Relaxed structures from a DFT study of Te on Si's site at the single Shockley stacking fault (3,1) on (0001) in SiC (P63mc); 4H polytype

They can include metastable forms, forms that only their symmetry keeps from distorting, and reference structures, such as a clean host or a free molecule. Many lattices were held, and may come from another functional. Learned potentials proposed many of the starting structures, and made any amorphous part.

A periodic cell with the fault and a point defect at one site (144 C, 143 Si and 1 Te atoms), relaxed in r2SCAN:
288
Lattice="9.2277 -5.3276 0 0 10.6552 0 -1.538 -0.8879 30.2142" pbc="T T T"
Si 7.68 -2.67 0.014
Si 3.066 -0.006 0.011
Si 6.143 -0.006 0.011
Si 9.219 -0.006 0.012
Si 1.528 2.658 0.011
Si 4.605 2.658 0.011
Si 7.681 2.658 0.011
Si 3.067 5.323 0.011
Si 6.143 5.322 0.01
Si 9.218 5.322 0.011
Si 1.528 7.986 0.014
Si 4.605 7.986 0.012
C 4.607 -2.668 1.901
C 7.683 -2.668 1.903
C -0.007 -0.004 1.901
C 3.069 -0.004 1.901
C 6.146 -0.004 1.901
C 1.531 2.66 1.901
C 4.608 2.66 1.901
C 7.684 2.66 1.901
C -0.006 5.323 1.901
C 3.07 5.324 1.901
C 6.145 5.324 1.9
C 1.531 7.988 1.903
Si 7.684 -4.444 2.524
Si 3.07 -1.779 2.524
Si 6.146 -1.78 2.524
Si 1.532 0.884 2.523
Si 4.608 0.884 2.523
Si 7.684 0.884 2.524
Si -0.006 3.548 2.524
Si 3.07 3.548 2.523
Si 6.146 3.548 2.523
Si 1.532 6.212 2.524
Si 4.608 6.212 2.524
Si -0.006 8.876 2.524
C 7.686 -4.442 4.407
C 3.072 -1.778 4.407
C 6.148 -1.778 4.407
C 1.534 0.886 4.407
C 4.61 0.886 4.407
C 7.686 0.886 4.407
C -0.003 3.549 4.407
C 3.072 3.549 4.407
C 6.148 3.55 4.407
C 1.535 6.213 4.407
C 4.61 6.214 4.407
C -0.004 8.877 4.407
Si 6.149 -3.554 5.037
Si 1.535 -0.89 5.037
Si 4.611 -0.89 5.037
Si 7.687 -0.89 5.037
Si -0.003 1.774 5.037
Si 3.073 1.774 5.037
Si 6.149 1.774 5.037
Si 1.535 4.438 5.037
Si 4.61 4.438 5.037
Si 7.686 4.438 5.037
Si -0.003 7.102 5.037
Si 3.073 7.102 5.037
C 6.152 -3.552 6.927
C 1.537 -0.888 6.926
C 4.614 -0.888 6.927
C 7.69 -0.888 6.926
C 0 1.775 6.926
C 3.076 1.775 6.927
C 6.151 1.775 6.927
C 1.538 4.439 6.927
C 4.613 4.439 6.927
C 7.689 4.439 6.927
C 0 7.103 6.927
C 3.076 7.103 6.926
Si 7.69 -4.44 7.55
Si 3.076 -1.776 7.549
Si 6.153 -1.776 7.549
Si 4.614 0.888 7.55
Si 7.69 0.888 7.549
Si 0 3.551 7.549
Si 3.076 3.551 7.55
Si 6.152 3.552 7.55
Si 1.539 6.216 7.549
Si 4.614 6.216 7.549
Si 0 8.88 7.55
Si 1.538 0.888 7.55
C 7.694 -4.438 9.434
C 3.079 -1.774 9.433
C 6.156 -1.774 9.433
C 1.542 0.889 9.434
C 4.617 0.89 9.434
C 7.694 0.889 9.433
C 0.004 3.552 9.432
C 3.079 3.553 9.434
C 6.155 3.553 9.433
C 1.542 6.218 9.432
C 4.618 6.218 9.433
C 0.004 8.882 9.434
Si 4.618 -2.66 10.061
Si 7.694 -2.662 10.064
Si 0.005 0.002 10.066
Si 3.08 0.002 10.064
Si 6.156 0.002 10.063
Si 1.542 2.665 10.064
Si 4.618 2.666 10.064
Si 7.695 2.666 10.062
Si 0.006 5.328 10.061
Si 3.08 5.33 10.063
Si 6.157 5.33 10.062
Si 1.542 7.994 10.064
C 4.621 -2.654 11.949
C 0.012 5.329 11.949
C 7.697 -2.66 11.955
C 0.008 0.004 11.957
C 3.082 0.004 11.955
C 6.16 0.005 11.954
C 1.545 2.667 11.954
C 4.622 2.668 11.953
C 7.699 2.667 11.951
C 3.085 5.331 11.953
C 6.16 5.333 11.951
C 1.545 7.995 11.955
Si 7.696 -4.436 12.578
Si 3.083 -1.771 12.578
Si 6.16 -1.77 12.577
Si 1.547 0.893 12.582
Si 4.62 0.893 12.577
Si 7.705 0.89 12.569
Si 0.008 3.555 12.578
Si 3.083 3.553 12.577
Si 6.161 3.557 12.574
Si 1.548 6.219 12.576
Si 4.623 6.227 12.569
Si 0.007 8.883 12.578
C 7.715 0.888 14.446
C 4.627 6.236 14.446
C 7.697 -4.436 14.464
C 3.084 -1.768 14.465
C 6.164 -1.768 14.463
C 1.55 0.895 14.471
C 4.624 0.894 14.463
C 0.011 3.555 14.465
C 3.086 3.557 14.463
C 6.162 3.557 14.456
C 1.552 6.222 14.463
C 0.008 8.883 14.464
Si 6.163 -3.543 15.089
Si 1.542 -0.884 15.088
Si 4.627 -0.882 15.085
Si 7.703 -0.881 15.088
Si 0.006 1.777 15.087
Si 3.091 1.784 15.098
Si 6.179 1.769 15.063
Si 1.55 4.448 15.085
Si 7.697 4.443 15.093
Si 4.623 4.466 15.063
Si 0.014 7.108 15.089
Si 3.089 7.11 15.088
C 6.199 1.755 16.921
C 4.62 4.49 16.921
C 6.166 -3.543 16.978
C 1.542 -0.886 16.976
C 4.627 -0.889 16.974
C 7.704 -0.883 16.981
C 0.004 1.777 16.976
C 3.107 1.794 17.013
C 7.699 4.444 16.984
C 1.544 4.451 16.974
C 0.015 7.11 16.978
C 3.088 7.113 16.981
Si 4.73 2.73 17.538
Si 4.628 -2.664 17.607
Si 7.696 -2.654 17.609
Si 0.008 0.004 17.607
Si 3.087 -0.011 17.571
Si 6.162 0.009 17.591
Si 1.534 2.678 17.571
Si 7.696 2.67 17.615
Si 0.008 5.339 17.607
Si 3.09 5.331 17.591
Si 6.162 5.329 17.615
Si 1.55 7.991 17.609
C 5.08 2.931 19.259
C 4.627 -2.67 19.509
C 7.682 -2.631 19.51
C 3.058 -0.152 19.469
C 0.017 0.009 19.513
C 6.151 0.02 19.5
C 1.395 2.724 19.468
C 7.795 2.67 19.513
C 0.002 5.342 19.509
C 3.094 5.315 19.5
C 6.21 5.414 19.513
C 1.564 7.968 19.51
Si 6.169 -3.513 20.146
Si 4.642 -0.916 20.145
Si 7.692 -0.869 20.137
Si 6.245 1.819 20.095
Si 7.704 4.447 20.129
Si 1.528 4.478 20.144
Si 4.698 4.497 20.095
Si 0.043 7.099 20.147
Si 3.094 7.095 20.137
Si 1.511 -0.936 20.154
Si -0.055 1.775 20.153
Te 3.143 1.816 20.204
C 6.136 -3.552 22.045
C 1.519 -0.912 22.05
C 4.592 -0.889 22.044
C 7.675 -0.889 22.038
C -0.029 1.77 22.049
C 6.125 1.777 22.017
C 1.527 4.42 22.044
C 4.603 4.414 22.017
C 7.682 4.434 22.033
C -0.007 7.088 22.046
C 3.068 7.09 22.038
C 2.992 1.726 22.318
Si 4.599 -2.674 22.671
Si 7.664 -2.664 22.676
Si 3.04 -0.064 22.745
Si -0.017 -0.01 22.673
Si 6.136 0.002 22.659
Si 1.466 2.664 22.746
Si 4.612 2.662 22.715
Si 7.676 2.659 22.657
Si -0.015 5.318 22.671
Si 3.07 5.312 22.66
Si 6.141 5.317 22.657
Si 1.526 7.968 22.676
C 4.598 -2.675 24.56
C 7.672 -2.667 24.563
C -0.013 -0.008 24.56
C 3.061 -0.037 24.61
C 6.136 -0.004 24.552
C 1.499 2.668 24.61
C 4.605 2.658 24.587
C 7.675 2.657 24.551
C -0.017 5.318 24.56
C 3.064 5.315 24.553
C 6.139 5.318 24.551
C 1.526 7.976 24.563
Si 7.674 -4.446 25.189
Si 3.062 -1.804 25.218
Si 6.133 -1.782 25.19
Si 1.519 0.876 25.209
Si 4.602 0.873 25.205
Si 7.675 0.883 25.187
Si 3.058 3.547 25.205
Si 6.145 3.547 25.199
Si -0.031 3.553 25.218
Si 1.524 6.202 25.19
Si 4.602 6.204 25.187
Si -0.013 8.868 25.189
C 7.677 -4.446 27.083
C 3.062 -1.794 27.101
C 6.136 -1.782 27.084
C 1.524 0.879 27.095
C 4.602 0.879 27.092
C 7.676 0.882 27.082
C -0.022 3.548 27.101
C 3.063 3.545 27.092
C 6.143 3.546 27.088
C 1.525 6.204 27.084
C 4.602 6.206 27.082
C -0.011 8.871 27.083
Si 4.602 -2.675 27.713
Si 7.672 -2.671 27.713
Si -0.014 -0.009 27.71
Si 3.063 -0.011 27.714
Si 6.14 -0.007 27.711
Si 1.522 2.658 27.714
Si 4.603 2.657 27.711
Si 7.679 2.657 27.709
Si -0.015 5.323 27.714
Si 3.064 5.321 27.711
Si 6.141 5.321 27.709
Si 1.524 7.979 27.713
C 4.606 -2.671 29.597
C 7.678 -2.671 29.597
C -0.011 -0.006 29.595
C 3.067 -0.007 29.597
C 6.143 -0.006 29.595
C 1.528 2.659 29.597
C 4.605 2.658 29.595
C 7.681 2.658 29.594
C -0.01 5.324 29.597
C 3.067 5.323 29.595
C 6.142 5.322 29.594
C 1.526 7.984 29.597

A periodic cell with the fault and a point defect at one site (144 C, 143 Si and 1 Te atoms), relaxed in r2SCAN:
288
Lattice="9.2277 -5.3276 0 0 10.6552 0 -1.538 -0.8879 30.2142" pbc="T T T"
Si 4.615 -2.663 0.001
Si 7.691 -2.663 0.001
Si 0.001 0.001 0.001
Si 3.077 0.001 0.001
Si 6.153 0.001 0.001
Si 1.539 2.664 0.001
Si 4.615 2.664 0.001
Si 7.691 2.665 0.001
Si 0.001 5.328 0.001
Si 3.077 5.328 0.001
Si 6.153 5.328 0.001
Si 1.539 7.992 0.001
C 4.614 -2.664 1.893
C 7.691 -2.663 1.893
C 0.001 0 1.893
C 3.077 0 1.893
C 6.152 0 1.893
C 1.539 2.664 1.893
C 4.615 2.664 1.893
C 7.691 2.664 1.893
C 0.001 5.328 1.893
C 3.077 5.328 1.893
C 6.153 5.328 1.893
C 1.539 7.992 1.893
Si 7.691 -4.439 2.516
Si 3.077 -1.775 2.516
Si 6.152 -1.775 2.516
Si 1.539 0.888 2.517
Si 4.614 0.888 2.517
Si 7.69 0.888 2.516
Si 0.001 3.552 2.516
Si 3.077 3.552 2.517
Si 6.152 3.552 2.517
Si 1.539 6.215 2.516
Si 4.615 6.216 2.516
Si 0.001 8.88 2.516
C 7.69 -4.44 4.402
C 3.076 -1.776 4.403
C 6.152 -1.776 4.402
C 1.538 0.888 4.403
C 4.614 0.888 4.403
C 7.689 0.888 4.402
C 0 3.551 4.403
C 3.076 3.551 4.403
C 6.152 3.551 4.403
C 1.538 6.215 4.402
C 4.614 6.215 4.402
C 0 8.879 4.402
Si 6.152 -3.552 5.031
Si 1.538 -0.888 5.033
Si 4.614 -0.888 5.033
Si 7.69 -0.888 5.032
Si 0 1.775 5.033
Si 3.076 1.776 5.035
Si 6.151 1.775 5.033
Si 1.538 4.439 5.033
Si 4.613 4.439 5.033
Si 7.69 4.439 5.032
Si 0 7.103 5.031
Si 3.076 7.103 5.032
C 6.151 -3.552 6.922
C 1.537 -0.888 6.926
C 4.613 -0.888 6.926
C 7.689 -0.889 6.923
C -0.001 1.775 6.926
C 3.075 1.775 6.929
C 6.151 1.775 6.926
C 1.538 4.439 6.926
C 4.613 4.439 6.926
C 7.689 4.439 6.923
C -0.001 7.103 6.922
C 3.075 7.103 6.923
Si 7.688 -4.44 7.547
Si 3.075 -1.777 7.547
Si 6.152 -1.778 7.547
Si 7.69 0.887 7.547
Si -0.001 3.551 7.547
Si 6.151 3.551 7.547
Si 1.537 6.216 7.547
Si 4.614 6.216 7.547
Si -0.001 8.877 7.547
Si 1.537 0.887 7.553
Si 4.613 0.887 7.553
Si 3.075 3.551 7.553
C 7.686 -4.44 9.432
C 3.075 -1.778 9.432
C 6.153 -1.779 9.432
C 1.536 0.886 9.443
C 4.615 0.886 9.443
C 7.692 0.887 9.432
C -0.002 3.552 9.432
C 3.075 3.553 9.443
C 6.152 3.552 9.432
C 1.536 6.218 9.432
C 4.615 6.218 9.432
C -0.002 8.876 9.432
Si 4.614 -2.662 10.065
Si 7.691 -2.666 10.065
Si -0.009 -0.005 10.062
Si 3.075 -0.006 10.07
Si 6.16 -0.005 10.062
Si 1.533 2.666 10.07
Si 4.618 2.666 10.07
Si 7.688 2.662 10.065
Si 0.002 5.326 10.065
Si 3.076 5.337 10.062
Si 6.149 5.326 10.065
Si 1.537 7.993 10.065
C -0.017 -0.01 11.946
C 6.169 -0.01 11.946
C 3.076 5.347 11.946
C 4.616 -2.659 11.96
C 7.693 -2.669 11.961
C 3.076 -0.015 11.967
C 1.526 2.671 11.967
C 4.626 2.67 11.967
C 7.686 2.659 11.961
C 0.006 5.326 11.96
C 6.146 5.326 11.961
C 1.536 7.996 11.961
Si 7.682 -4.444 12.582
Si 3.076 -1.781 12.588
Si 6.159 -1.782 12.582
Si 1.525 0.88 12.564
Si 4.627 0.88 12.565
Si 7.698 0.884 12.582
Si -0.004 3.553 12.588
Si 3.076 3.567 12.565
Si 6.155 3.553 12.588
Si 1.537 6.224 12.582
Si 4.615 6.224 12.582
Si -0.007 8.874 12.582
C 7.651 -4.452 14.471
C 3.076 -1.765 14.486
C 6.182 -1.805 14.471
C 1.295 0.747 14.468
C 4.859 0.745 14.468
C 7.73 0.876 14.471
C 0.01 3.546 14.486
C 6.142 3.545 14.486
C 3.075 3.834 14.468
C 1.528 6.255 14.471
C 4.625 6.255 14.472
C -0.03 8.851 14.471
Te 3.077 1.776 14.756
Si 6.153 -3.552 15.099
Si 1.491 -0.958 15.129
Si 4.662 -0.958 15.129
Si 7.693 -0.891 15.105
Si -0.083 1.77 15.129
Si 6.236 1.769 15.129
Si 7.686 4.437 15.105
Si 1.502 4.515 15.129
Si 4.65 4.515 15.129
Si 0.001 7.104 15.099
Si 3.076 7.107 15.105
C 6.153 -3.552 16.996
C 1.535 -0.899 17.003
C 4.619 -0.899 17.003
C 7.69 -0.888 16.996
C -0.01 1.777 17.003
C 3.077 1.776 17.014
C 6.164 1.778 17.004
C 1.531 4.448 17.003
C 4.622 4.449 17.003
C 7.691 4.44 16.996
C 0.001 7.103 16.996
C 3.077 7.102 16.996
Si 4.614 -2.672 17.635
Si 7.684 -2.66 17.634
Si -0.001 -0.001 17.625
Si 3.077 -0.014 17.62
Si 6.154 -0.001 17.625
Si 1.527 2.671 17.62
Si 4.627 2.671 17.62
Si 7.697 2.668 17.635
Si -0.007 5.331 17.634
Si 3.077 5.329 17.625
Si 6.16 5.331 17.634
Si 1.539 7.983 17.634
C 4.615 -2.667 19.524
C 7.688 -2.663 19.524
C 0.001 0 19.519
C 3.076 -0.002 19.515
C 6.152 0 19.519
C 1.537 2.664 19.515
C 4.616 2.665 19.515
C 7.693 2.665 19.524
C -0.002 5.329 19.524
C 3.076 5.327 19.519
C 6.155 5.329 19.524
C 1.539 7.988 19.524
Si 1.538 -0.889 20.148
Si 4.615 -0.889 20.148
Si 0 1.775 20.148
Si 3.076 1.776 20.143
Si 6.153 1.776 20.148
Si 1.538 4.44 20.148
Si 4.615 4.44 20.148
Si 6.152 -3.552 20.154
Si 7.689 -0.887 20.152
Si 7.692 4.44 20.152
Si 0.001 7.103 20.154
Si 3.076 7.101 20.152
C 6.152 -3.552 22.044
C 1.538 -0.888 22.041
C 4.614 -0.888 22.041
C 7.689 -0.888 22.043
C 0 1.776 22.041
C 3.076 1.776 22.038
C 6.152 1.776 22.041
C 1.538 4.439 22.041
C 4.614 4.439 22.041
C 7.69 4.44 22.043
C 0 7.103 22.044
C 3.076 7.103 22.043
Si 4.614 -2.664 22.666
Si 7.69 -2.664 22.666
Si 0.001 0 22.665
Si 3.076 0 22.664
Si 6.151 0 22.665
Si 1.539 2.663 22.664
Si 4.614 2.663 22.664
Si 7.69 2.664 22.667
Si 0 5.327 22.666
Si 3.076 5.327 22.665
Si 6.152 5.327 22.666
Si 1.538 7.991 22.666
C 4.614 -2.664 24.552
C 7.69 -2.664 24.552
C 0 0 24.552
C 3.076 0 24.551
C 6.152 0 24.552
C 1.538 2.664 24.551
C 4.614 2.664 24.551
C 7.69 2.664 24.552
C 0 5.327 24.552
C 3.076 5.327 24.552
C 6.152 5.327 24.552
C 1.538 7.992 24.552
Si 7.69 -4.44 25.182
Si 3.076 -1.775 25.182
Si 6.152 -1.776 25.182
Si 1.539 0.888 25.182
Si 4.614 0.888 25.182
Si 7.69 0.888 25.182
Si 0.001 3.552 25.182
Si 3.076 3.552 25.182
Si 6.152 3.552 25.182
Si 1.538 6.216 25.182
Si 4.614 6.216 25.182
Si 0 8.88 25.182
C 7.69 -4.439 27.075
C 3.077 -1.775 27.075
C 6.153 -1.775 27.075
C 1.539 0.888 27.074
C 4.614 0.888 27.075
C 7.69 0.888 27.075
C 0.001 3.552 27.075
C 3.077 3.552 27.075
C 6.152 3.552 27.075
C 1.539 6.216 27.075
C 4.614 6.216 27.075
C 0.001 8.88 27.075
Si 4.615 -2.663 27.698
Si 7.691 -2.663 27.698
Si 0.001 0.001 27.698
Si 3.077 0.001 27.698
Si 6.152 0.001 27.698
Si 1.539 2.664 27.698
Si 4.614 2.664 27.698
Si 7.69 2.664 27.698
Si 0.001 5.328 27.698
Si 3.077 5.328 27.698
Si 6.153 5.328 27.698
Si 1.539 7.992 27.698
C 4.615 -2.663 29.585
C 7.691 -2.663 29.585
C 0.001 0.001 29.585
C 3.077 0.001 29.585
C 6.153 0.001 29.585
C 1.539 2.664 29.585
C 4.615 2.664 29.585
C 7.691 2.664 29.585
C 0.001 5.328 29.585
C 3.077 5.328 29.585
C 6.153 5.328 29.585
C 1.539 7.992 29.585

A periodic cell with the fault and a point defect at one site (144 C, 143 Si and 1 Te atoms), relaxed in r2SCAN:
288
Lattice="9.2277 -5.3276 0 0 10.6552 0 -1.538 -0.8879 30.2142" pbc="T T T"
Si 4.614 -2.664 0.003
Si 7.69 -2.664 0.003
Si 0 0 0.003
Si 3.076 0 0.003
Si 6.152 0 0.003
Si 1.538 2.664 0.003
Si 4.614 2.664 0.003
Si 7.69 2.664 0.003
Si 0 5.327 0.003
Si 3.076 5.327 0.003
Si 6.152 5.327 0.003
Si 1.538 7.991 0.003
C 4.617 -2.663 1.895
C 7.693 -2.662 1.895
C 0.003 0.002 1.894
C 3.079 0.002 1.895
C 6.154 0.002 1.895
C 1.541 2.665 1.895
C 4.617 2.665 1.895
C 7.693 2.665 1.895
C 0.003 5.329 1.895
C 3.079 5.329 1.895
C 6.155 5.329 1.895
C 1.541 7.993 1.895
Si 7.693 -4.438 2.516
Si 3.079 -1.774 2.516
Si 6.155 -1.774 2.516
Si 1.541 0.89 2.516
Si 4.617 0.89 2.516
Si 7.693 0.89 2.516
Si 0.003 3.553 2.516
Si 3.079 3.553 2.516
Si 6.155 3.553 2.516
Si 1.541 6.217 2.516
Si 4.617 6.217 2.516
Si 0.003 8.881 2.516
C 7.695 -4.437 4.401
C 3.081 -1.773 4.401
C 6.157 -1.773 4.401
C 1.543 0.891 4.402
C 4.619 0.891 4.402
C 7.695 0.891 4.401
C 0.005 3.554 4.401
C 3.081 3.555 4.402
C 6.157 3.555 4.402
C 1.543 6.218 4.401
C 4.619 6.218 4.401
C 0.005 8.883 4.401
Si 6.158 -3.549 5.028
Si 1.543 -0.885 5.03
Si 4.619 -0.885 5.03
Si 7.695 -0.885 5.029
Si 0.005 1.779 5.03
Si 3.081 1.779 5.03
Si 6.157 1.779 5.03
Si 1.543 4.443 5.03
Si 4.619 4.443 5.03
Si 7.695 4.443 5.031
Si 0.006 7.108 5.028
Si 3.081 7.107 5.029
C 6.161 -3.548 6.917
C 1.545 -0.884 6.922
C 4.621 -0.885 6.922
C 7.697 -0.883 6.92
C 0.007 1.78 6.922
C 3.083 1.78 6.923
C 6.159 1.78 6.922
C 1.544 4.444 6.922
C 4.621 4.444 6.922
C 7.697 4.444 6.923
C 0.008 7.11 6.918
C 3.084 7.107 6.92
Si 7.698 -4.436 7.545
Si 3.083 -1.773 7.543
Si 6.16 -1.774 7.54
Si 1.544 0.892 7.542
Si 4.622 0.892 7.543
Si 7.701 0.894 7.539
Si 0.006 3.557 7.543
Si 3.083 3.557 7.543
Si 6.159 3.556 7.545
Si 1.544 6.222 7.54
Si 4.625 6.222 7.539
Si 0.007 8.884 7.545
C 7.7 -4.436 9.433
C 3.085 -1.772 9.429
C 6.164 -1.776 9.423
C 1.546 0.892 9.427
C 4.626 0.89 9.431
C 7.707 0.896 9.422
C 0.007 3.558 9.429
C 3.084 3.561 9.431
C 6.161 3.557 9.433
C 1.544 6.226 9.424
C 4.629 6.226 9.422
C 0.008 8.886 9.433
Si 6.178 -0.001 10.042
Si 3.088 5.35 10.042
Si 4.625 -2.656 10.06
Si 7.7 -2.661 10.063
Si 0.009 0.005 10.064
Si 3.082 0.002 10.052
Si 1.543 2.668 10.052
Si 4.624 2.669 10.057
Si 7.7 2.668 10.063
Si 0.013 5.334 10.06
Si 6.161 5.334 10.063
Si 1.545 7.999 10.063
C 3.082 -0.001 11.945
C 6.195 -0.008 11.92
C 1.541 2.669 11.945
C 3.091 5.368 11.92
C 4.627 -2.652 11.955
C 7.703 -2.664 11.957
C 0.013 0.007 11.961
C 4.616 2.665 11.959
C 7.7 2.668 11.957
C 0.017 5.333 11.955
C 6.161 5.334 11.957
C 1.544 8.003 11.957
Si 4.649 0.852 12.504
Si 3.063 3.6 12.504
Si 7.701 -4.438 12.588
Si 3.086 -1.772 12.583
Si 6.169 -1.775 12.581
Si 1.554 0.897 12.574
Si 7.709 0.892 12.582
Si 0.008 3.558 12.583
Si 6.162 3.558 12.579
Si 1.548 6.23 12.581
Si 4.627 6.23 12.582
Si 0.007 8.888 12.588
C 4.787 0.704 14.341
C 3.003 3.793 14.34
C 7.702 -4.445 14.478
C 3.076 -1.783 14.474
C 6.184 -1.806 14.474
C 1.527 0.881 14.473
C 7.713 0.89 14.475
C -0.005 3.555 14.474
C 6.156 3.554 14.461
C 4.628 6.235 14.475
C 1.528 6.258 14.474
C 0.002 8.892 14.478
Si 6.17 -3.562 15.105
Si 4.64 -0.971 15.091
Si 1.545 -0.897 15.115
Si 7.69 -0.888 15.107
Si -0.004 1.786 15.115
Si 6.173 1.779 15.106
Si 7.693 4.441 15.1
Si 1.479 4.503 15.091
Si 4.628 4.456 15.106
Si 0.001 7.124 15.105
Si 3.077 7.104 15.107
Te 3.354 1.936 15.214
C 6.141 -3.56 16.995
C 1.522 -0.903 17.004
C 4.598 -0.895 16.992
C 7.678 -0.896 16.997
C -0.021 1.769 17.004
C 6.143 1.754 17.002
C 1.525 4.429 16.992
C 4.591 4.443 17.002
C 7.674 4.43 16.996
C -0.012 7.097 16.995
C 3.064 7.097 16.997
C 2.992 1.727 17.265
Si 4.603 -2.678 17.63
Si 7.67 -2.671 17.628
Si -0.014 -0.009 17.634
Si 6.143 -0.012 17.635
Si 4.617 2.665 17.644
Si 7.678 2.651 17.632
Si -0.018 5.325 17.63
Si 3.062 5.325 17.635
Si 6.135 5.323 17.631
Si 1.522 7.977 17.628
Si 3.045 -0.064 17.695
Si 1.468 2.668 17.695
C 4.602 -2.675 19.525
C 7.674 -2.671 19.525
C -0.01 -0.006 19.53
C 6.136 -0.01 19.53
C 4.61 2.661 19.544
C 7.677 2.657 19.526
C -0.015 5.323 19.525
C 3.06 5.318 19.53
C 6.141 5.319 19.526
C 1.524 7.981 19.525
C 3.068 -0.032 19.568
C 1.506 2.672 19.568
Si 6.139 -3.561 20.155
Si 1.521 -0.904 20.171
Si 4.609 -0.906 20.174
Si 7.676 -0.895 20.156
Si -0.022 1.768 20.171
Si 3.064 1.768 20.16
Si 6.141 1.768 20.162
Si 1.52 4.443 20.174
Si 4.603 4.433 20.162
Si 7.678 4.432 20.156
Si -0.014 7.097 20.155
Si 3.063 7.095 20.156
C 6.141 -3.559 22.049
C 7.681 -0.895 22.05
C 7.678 4.432 22.05
C -0.011 7.097 22.049
C 3.066 7.099 22.05
C 1.523 -0.897 22.059
C 4.609 -0.898 22.061
C -0.015 1.767 22.059
C 3.065 1.769 22.053
C 6.143 1.767 22.054
C 1.527 4.439 22.061
C 4.603 4.436 22.054
Si 4.605 -2.672 22.677
Si 7.678 -2.67 22.676
Si -0.013 -0.008 22.679
Si 3.066 -0.007 22.675
Si 6.145 -0.007 22.678
Si 1.527 2.658 22.675
Si 4.604 2.658 22.673
Si 7.68 2.657 22.674
Si -0.011 5.323 22.677
Si 3.067 5.324 22.678
Si 6.142 5.321 22.674
Si 1.527 7.983 22.676
C 4.607 -2.67 24.562
C 7.681 -2.668 24.561
C -0.008 -0.005 24.563
C 3.069 -0.005 24.561
C 6.145 -0.005 24.562
C 1.53 2.659 24.561
C 4.607 2.659 24.56
C 7.683 2.659 24.56
C -0.009 5.324 24.562
C 3.069 5.324 24.562
C 6.145 5.323 24.56
C 1.53 7.985 24.561
Si 7.683 -4.444 25.19
Si 3.069 -1.781 25.19
Si 6.144 -1.78 25.191
Si 1.531 0.883 25.189
Si 4.607 0.884 25.189
Si 7.683 0.884 25.191
Si -0.008 3.548 25.189
Si 3.069 3.547 25.189
Si 6.145 3.547 25.189
Si 1.531 6.211 25.191
Si 4.608 6.21 25.191
Si -0.007 8.874 25.19
C 7.686 -4.442 27.082
C 3.072 -1.779 27.081
C 6.148 -1.778 27.082
C 1.534 0.885 27.081
C 4.61 0.885 27.081
C 7.686 0.886 27.082
C -0.004 3.549 27.081
C 3.072 3.549 27.081
C 6.148 3.549 27.081
C 1.534 6.213 27.082
C 4.61 6.213 27.083
C -0.004 8.877 27.082
Si 4.611 -2.666 27.703
Si 7.686 -2.666 27.703
Si -0.003 -0.002 27.703
Si 3.073 -0.002 27.703
Si 6.148 -0.002 27.703
Si 1.535 2.661 27.703
Si 4.611 2.662 27.703
Si 7.687 2.662 27.703
Si -0.003 5.325 27.703
Si 3.073 5.325 27.703
Si 6.149 5.325 27.703
Si 1.535 7.989 27.703
C 4.613 -2.664 29.589
C 7.689 -2.664 29.589
C 0 0 29.589
C 3.075 0 29.588
C 6.151 0 29.589
C 1.538 2.663 29.588
C 4.613 2.663 29.588
C 7.689 2.663 29.589
C 0 5.327 29.589
C 3.076 5.327 29.589
C 6.152 5.327 29.589
C 1.538 7.991 29.589
